Relaxed crystal structures

Mn4BSb2 (I4/mcm), relaxed in r2SCAN:
{"group": "I4/mcm", "cell": {"a": 9.747, "c": 4.635}, "sites": [["Mn", "16k", 0.0745, 0.184, 0], ["Sb", "8h", 0.1466, 0.6466, 0], ["B", "4a", 0, 0, 0.25]]}

Fe4BP2 (I4/mcm), relaxed in r2SCAN:
{"group": "I4/mcm", "cell": {"a": 8.616, "c": 4.122}, "sites": [["Fe", "16k", 0.0763, 0.2104, 0], ["P", "8h", 0.1577, 0.6577, 0], ["B", "4a", 0, 0, 0.25]]}

Fe6BAs2 (P-62m), relaxed in r2SCAN:
{"group": "P-62m", "cell": {"a": 6.247, "c": 3.109}, "sites": [["Fe", "3f", 0.2359, 0, 0], ["Fe", "3g", 0.6301, 0, 0.5], ["As", "2c", "1/3", "2/3", 0], ["B", "1b", 0, 0, 0.5]]}

Mn2Fe2BSbAs (P4/m), relaxed in r2SCAN:
{"group": "P4/m", "cell": {"a": 9.431, "c": 4.239}, "sites": [["Mn", "4j", 0.0617, 0.202, 0], ["Fe", "4j", 0.4423, 0.7008, 0], ["Mn", "4k", 0.5985, 0.6819, 0.5], ["Fe", "4k", 0.9058, 0.1798, 0.5], ["As", "4j", 0.1734, 0.6736, 0], ["Sb", "4k", 0.6164, 0.117, 0.5], ["B", "2g", 0, 0, 0.2436], ["B", "2h", 0.5, 0.5, 0.2344]]}
